Relaxed point defects in ZnHfO3 (R-3c)

Each is one defect in a periodic cell, named by the atoms that it adds and removes. Nearby atoms may have rearranged, and its site needn't be the most stable one. Unless it was free, the lattice is the bulk crystal's, which may come from another functional.

Hf in place of one O atom (Hf17O47Zn16, charge +5, atomic moments summing to 0.5 μB), loosely relaxed in r2SCAN:
80
Lattice="-5.3206 -9.2156 0 -10.6412 0 0 -5.3206 -3.0719 -9.629" pbc="T T T"
Hf -8.083 -7.745 -9.256
Zn -16.069 -6.136 -9.018
Zn -13.412 -10.819 -8.558
O -15.117 -7.847 -8.628
O -12.47 -6.221 -8.537
O -7.341 -6.026 -8.471
O -15.06 -4.523 -8.524
O -7.052 -3.221 -8.501
O -15.321 -10.704 -8.431
O -12.405 -9.174 -8.443
O -12.326 -3.175 -8.4
O -17.722 -9.11 -8.284
O -9.77 -7.799 -8.252
O -9.749 -4.322 -8.312
O -9.978 -10.903 -8.178
Zn -10.559 -6.054 -8.249
Zn -18.669 -10.772 -7.992
Hf -13.336 -4.721 -7.643
Hf -10.82 -9.196 -7.187
Hf -15.896 -9.116 -7.193
Hf -7.922 -4.535 -7.118
Zn -10.647 -3.122 -6.68
Zn -5.249 -2.931 -6.37
O -16.907 -10.661 -6.116
O -8.764 -2.992 -6.059
O -8.967 -9.437 -5.992
O -14.302 -9.28 -5.974
O -16.773 -7.62 -6.026
O -8.944 -5.989 -6.048
O -14.228 -5.922 -5.987
O -11.705 -4.758 -6.04
O -6.229 -4.575 -5.991
O -13.93 -3.113 -6.039
O -11.398 -7.669 -5.939
O -11.562 -10.544 -5.789
Zn -8.072 -7.715 -5.837
Zn -13.301 -7.705 -5.514
Hf -18.402 -10.617 -4.873
Hf -5.5 -6.124 -4.88
Hf -10.512 -6.155 -4.777
Hf -8.093 -1.548 -4.832
Hf -13.303 -4.6 -4.737
Zn -10.675 -9.378 -4.03
O -7.177 -9.177 -3.652
O -12.642 -9.044 -3.693
O -9.629 -7.663 -3.747
O -12.395 -6.087 -3.674
O -14.989 -7.309 -3.565
O -7.023 -6.233 -3.567
O -9.943 -4.595 -3.579
O -4.408 -4.437 -3.612
O -12.502 -3.034 -3.605
O -7.151 -2.83 -3.454
O -9.686 -1.547 -3.466
Zn -15.902 -9.026 -3.204
Zn -8.024 -4.591 -3.249
Hf -8.075 -7.748 -2.399
Hf -13.214 -7.605 -2.352
Hf -10.629 -3.034 -2.439
Hf -5.464 -3.035 -2.29
Zn -13.392 -4.307 -2.202
Zn -5.312 -6.196 -1.673
Zn -8.081 -1.521 -1.676
O -6.226 -7.878 -1.36
O -14.284 -9.003 -1.284
O -8.709 -6.147 -1.271
O -6.331 -4.541 -1.339
O -6.147 -1.455 -1.253
O -11.566 -7.651 -1.2
O -14.041 -5.968 -1.202
O -8.984 -3.244 -1.227
O -8.905 -9.077 -1.101
O -11.702 -4.363 -1.089
O -11.364 -1.588 -1.116
O -3.771 -3.1 -1.048
Zn -10.616 -6 -0.825
Zn -2.635 -1.519 -0.607
Hf -10.705 -9.146 -0.116
Hf -5.305 -9.146 -0.031
Hf -7.96 -4.685 -0.016

Hf in place of one O atom (Hf17O47Zn16, charge +3, atomic moments summing to 0.8 μB), loosely relaxed in r2SCAN:
80
Lattice="-5.3206 -9.2156 0 -10.6412 0 0 -5.3206 -3.0719 -9.629" pbc="T T T"
Hf -8.098 -7.709 -9.341
Zn -16.079 -6.184 -9.073
Zn -13.407 -10.807 -8.797
O -12.324 -9.196 -8.569
O -15.098 -7.854 -8.626
O -15.085 -4.564 -8.612
O -7.077 -3.246 -8.602
O -15.325 -10.702 -8.489
O -12.427 -6.283 -8.485
O -7.321 -6.07 -8.463
O -9.891 -10.767 -8.422
O -17.683 -9.068 -8.376
O -9.737 -4.361 -8.384
O -12.363 -3.179 -8.399
O -9.786 -7.838 -8.35
Zn -10.547 -6.084 -7.917
Zn -18.631 -10.725 -7.817
Hf -13.38 -4.766 -7.694
Hf -10.809 -9.276 -7.186
Hf -15.911 -9.147 -7.202
Hf -7.87 -4.497 -7.174
Zn -10.695 -3.082 -6.625
O -17.069 -10.663 -6.179
O -9.029 -6.015 -6.182
O -8.928 -9.39 -6.098
Zn -8.029 -7.667 -6.104
O -16.749 -7.641 -6.05
O -11.619 -4.801 -6.101
O -8.808 -3.047 -6.084
O -11.571 -10.72 -5.991
O -14.272 -9.341 -6.035
O -11.41 -7.697 -5.987
O -14.244 -5.97 -6.049
O -6.243 -4.605 -5.999
Zn -4.875 -3.008 -6.015
Zn -13.341 -7.706 -5.526
Hf -5.471 -6.126 -4.856
Hf -13.32 -4.504 -4.908
Hf -8.003 -1.606 -4.94
Hf -10.533 -6.173 -4.78
Hf -7.928 -10.516 -4.711
O -14.893 -7.451 -3.756
O -12.398 -3.014 -3.758
O -12.63 -9.133 -3.698
O -9.619 -7.637 -3.709
O -12.424 -6.12 -3.743
O -4.442 -4.545 -3.698
Zn -10.719 -9.232 -3.602
O -7.088 -9.165 -3.574
O -7.067 -6.254 -3.636
O -9.894 -4.644 -3.602
O -9.624 -1.637 -3.551
O -4.315 -1.607 -3.6
O -7.092 -2.848 -3.514
Zn -15.799 -9.107 -3.278
Zn -7.968 -4.579 -3.213
Hf -10.64 -3.059 -2.517
Hf -8.004 -7.683 -2.41
Hf -13.277 -7.625 -2.4
Zn -13.32 -4.54 -2.361
Hf -5.317 -3 -2.425
Zn -8.041 -1.566 -1.815
O -14.352 -9.074 -1.423
O -6.349 -4.493 -1.374
O -6.249 -7.811 -1.272
O -11.579 -7.734 -1.287
O -8.967 -3.259 -1.283
O -6.114 -1.448 -1.341
O -8.709 -6.169 -1.228
O -14.058 -6.047 -1.223
O -11.679 -4.432 -1.17
O -3.633 -3.209 -1.182
O -11.372 -1.618 -1.199
O -8.923 -9.045 -1.129
Zn -5.364 -6.116 -1.023
Zn -10.633 -6.09 -0.779
Zn -2.649 -1.517 -0.756
Hf -10.729 -9.218 -0.09
Hf -15.922 -9.157 -0.035
Hf -7.943 -4.628 -0.037
